Relaxed surfaces of Ag7Cd8Cs (P-31m)

Miller indices refer to the conventional cell with roughly a = 5.1 Å, c = 16.6 Å. A slab's termination, or an adsorbate's site, needn't be the most stable one. Unless it was free, the lattice is the bulk crystal's, which may come from another functional.

A (3-1-23) slab (49 Ag, 56 Cd and 7 Cs atoms), relaxed in r2SCAN+rVV10 with the first 41 atoms held:
112
Lattice="13.4242 0 0 0.9589 17.4044 0 0 0 27.3646" pbc="T T F"
Cd 7.016 4.028 11.71
Ag 6.07 13.848 11.747
Cd 7.671 16.295 11.903
Ag 8.311 1.339 12.053
Cd 7.339 11.16 12.091
Cd 9.921 3.867 12.246
Cs 8.63 7.514 12.168
Ag 8.949 13.688 12.283
Cd 10.548 16.137 12.433
Ag 11.189 1.179 12.589
Cd 10.244 11 12.626
Cd 12.788 3.717 12.75
Ag 11.829 13.531 12.809
Ag 13.424 15.978 12.964
Ag 0.636 1.021 13.118
Cd 13.101 10.835 13.178
Cd 2.222 3.552 13.301
Ag 1.276 13.373 13.339
Cd 2.877 15.82 13.494
Ag 3.517 0.864 13.645
Cd 2.544 10.684 13.682
Cd 5.127 3.392 13.837
Cs 3.835 7.038 13.76
Ag 4.154 13.212 13.874
Cd 5.753 15.661 14.025
Ag 6.395 0.704 14.18
Cd 5.449 10.524 14.218
Cd 7.994 3.241 14.341
Ag 7.035 13.055 14.401
Ag 8.63 15.503 14.555
Ag 9.266 0.546 14.71
Cd 8.307 10.359 14.769
Cd 10.851 3.077 14.893
Ag 9.906 12.897 14.93
Cd 11.506 15.344 15.086
Ag 12.146 0.388 15.236
Cd 11.174 10.209 15.273
Cd 0.332 2.917 15.428
Cs 12.465 6.563 15.351
Ag 12.784 12.737 15.466
Cd 0.959 15.186 15.616
Cd 3.939 17.13 8.327
Ag 1.124 17.338 8.287
Cd 3.275 4.584 8.378
Cd 14.095 12.557 8.416
Ag 1.668 2.268 8.48
Cs 5.232 8.392 8.476
Ag 2.312 14.809 8.637
Ag 4.496 2.035 8.905
Cd 6.126 4.42 8.895
Cd 3.572 12.26 8.864
Cd 6.808 16.946 8.964
Ag 5.143 14.657 9.133
Cd 6.449 12.111 9.327
Ag 7.348 1.9 9.418
Cd 8.951 4.297 9.406
Ag 8.016 14.461 9.64
Cs 13.273 7.99 9.714
Ag 9.582 16.816 9.737
Ag 10.214 1.769 9.925
Cd 11.773 4.196 9.931
Cd 9.271 11.865 9.87
Cd 12.42 16.656 10.018
Ag 10.846 14.295 10.164
Cd 12.112 11.728 10.406
Ag 13.067 1.697 10.459
Cd 1.216 4.254 10.489
Ag 13.714 14.2 10.736
Cd 1.947 16.58 10.858
Cd 1.603 11.418 11.022
Ag 2.576 1.586 11.066
Cd 4.128 4.11 11.167
Ag 3.205 13.972 11.284
Ag 4.815 16.444 11.336
Ag 5.439 1.452 11.542
Cd 4.493 11.23 11.505
Ag 1.616 0.245 15.725
Cd 0.672 10.049 15.836
Cd 3.179 2.857 16.019
Ag 2.235 12.638 15.983
Ag 3.822 15.053 16.148
Ag 4.473 0.099 16.22
Cd 3.551 9.982 16.365
Ag 5.106 12.51 16.442
Cd 6.056 2.654 16.489
Cd 6.731 14.861 16.775
Ag 8.337 17.262 16.795
Cd 6.47 9.806 17.023
Cd 8.975 2.337 17.102
Ag 8.036 12.387 17.053
Ag 11.194 17.171 17.358
Cd 9.586 14.803 17.55
Cd 11.816 2.205 17.642
Cd 9.324 9.892 17.598
Ag 10.883 12.312 17.577
Cs 7.822 6.081 17.817
Ag 12.447 14.667 17.778
Ag 14.039 17.019 17.862
Cd 12.148 9.796 18.129
Ag 13.751 12.184 18.103
Cd 1.217 1.966 18.172
Ag 3.478 16.831 18.374
Cd 1.805 14.538 18.547
Cd 1.563 9.672 18.646
Ag 3.189 12.042 18.609
Cd 4.082 1.834 18.671
Ag 6.306 16.7 18.841
Cs 2.469 5.688 19.048
Ag 6.027 11.85 18.976
Cd 4.748 14.354 19.013
Cd 6.975 1.543 19.088
Cd 4.441 9.484 19.14
